Relaxed structures: In0.5Al0.4375Ga0.0625As0.875Sb0.125/In0.5Al0.4375Ga0.0625As0.5Sb0.5 on In0.875Al0.125As(001)

Each layer is strained to the substrate's lattice, and an alloy is one quasirandom cell.

Bulk In0.5Al0.4375Ga0.0625As0.5Sb0.5, strained in its (001) plane (7 Al, 8 As, 1 Ga, 8 In and 8 Sb atoms), relaxed in r2SCAN+rVV10:
32
Lattice="8.5334 0 0 0 8.5334 0 0 0 12.3435" pbc="T T T"
In 0.07 8.414 0.815
In 8.505 4.39 0.937
In 4.295 4.308 1.044
Al 4.155 8.488 0.951
As 2.182 8.379 2.397
As 2.099 4.394 2.492
Sb 6.335 8.521 2.462
As 6.439 4.303 2.588
In 2.08 2.097 3.815
Ga 6.477 2.214 3.911
Al 2.141 6.409 3.903
Al 6.39 6.33 3.996
As 0.021 6.471 5.241
As 8.465 2.069 5.34
As 4.239 6.362 5.318
Sb 4.348 2.16 5.459
Al 8.5 8.505 6.659
In 0.048 4.298 6.794
Al 4.302 8.367 6.774
Al 4.188 4.425 6.877
Sb 2.102 8.511 8.215
As 2.204 4.333 8.301
Sb 6.442 8.383 8.333
Sb 6.321 4.387 8.447
In 2.183 2.228 9.847
In 6.349 2.082 9.986
In 2.072 6.348 9.979
Al 6.506 6.42 10.107
As 8.484 6.359 11.534
Sb 0.046 2.176 11.606
Sb 4.337 6.465 11.625
Sb 4.209 2.07 11.745

A superlattice of the two layers (19 Al, 36 As, 3 Ga, 26 In and 12 Sb atoms), relaxed in r2SCAN:
96
Lattice="8.5334 0 0 0 8.5334 0 0 0 35.9405" pbc="T T T"
In 8.517 4.279 0.679
In 4.277 8.446 0.736
In 8.501 8.528 0.676
Al 4.272 4.367 0.759
As 2.218 4.299 2.124
As 6.303 4.22 2.187
As 2.106 8.519 2.219
As 6.408 0.075 2.27
Al 6.368 2.156 3.609
In 2.159 2.173 3.685
In 2.145 6.375 3.746
In 6.381 6.4 3.71
As 4.406 2.124 5.127
As 8.39 2.235 5.051
As 8.508 6.325 5.235
As 4.284 6.43 5.306
Al 4.39 4.226 6.487
Al 8.378 4.235 6.517
Al 4.305 0.065 6.576
In 8.486 0.059 6.616
Sb 2.133 4.142 7.865
As 2.258 0.133 7.978
As 6.365 4.24 7.982
As 6.262 0.018 8.088
Al 6.359 2.152 9.412
Ga 6.28 6.367 9.354
In 2.268 6.45 9.413
Al 2.168 2.073 9.491
As 8.51 2.114 10.715
As 4.289 2.227 10.823
Sb 8.421 6.415 10.853
As 4.402 6.296 10.957
In 4.329 0.045 12.338
Al 4.314 4.206 12.334
In 8.469 0.137 12.443
In 8.49 4.129 12.415
As 2.267 4.23 13.727
As 2.161 0.026 13.83
As 6.262 4.106 13.894
As 6.364 0.144 14.002
In 2.191 6.363 15.279
In 6.353 6.374 15.303
Al 6.34 2.144 15.435
In 2.198 2.162 15.36
As 8.459 2.175 16.75
As 0.01 6.35 16.736
As 4.342 2.065 16.922
As 4.267 6.462 16.91
In 0.043 8.509 18.224
In 8.512 4.283 18.349
Al 4.204 8.52 18.281
In 4.295 4.273 18.415
As 2.216 8.427 19.736
As 2.115 4.352 19.882
Sb 6.323 8.523 19.874
As 6.431 4.282 19.98
In 2.107 2.084 21.239
Al 2.151 6.422 21.236
Ga 6.462 2.209 21.325
Al 6.396 6.318 21.378
As 0.039 6.467 22.613
As 8.468 2.064 22.734
As 4.236 6.359 22.695
Sb 4.356 2.157 22.895
Al 8.506 8.497 24.045
In 0.054 4.299 24.189
Al 4.303 8.352 24.175
Al 4.186 4.435 24.28
Sb 2.103 8.508 25.612
As 2.206 4.334 25.709
Sb 6.449 8.377 25.726
Sb 6.324 4.389 25.852
In 2.189 2.223 27.254
In 6.351 2.073 27.393
In 2.076 6.353 27.385
Al 6.512 6.426 27.509
As 8.486 6.37 28.936
Sb 0.05 2.167 29.02
Sb 4.343 6.479 29.031
Sb 4.211 2.058 29.166
In 0.077 8.406 30.588
In 8.502 4.399 30.676
Al 4.152 8.479 30.734
In 4.301 4.318 30.784
As 2.099 4.422 32.224
As 2.182 8.358 32.197
Sb 6.341 8.505 32.24
As 6.441 4.314 32.332
In 2.06 2.126 33.538
Ga 6.482 2.22 33.652
Al 2.15 6.377 33.721
Al 6.389 6.316 33.784
As 0.009 6.402 35.043
As 8.468 2.138 35.079
Sb 4.329 2.235 35.148
As 4.263 6.289 35.137
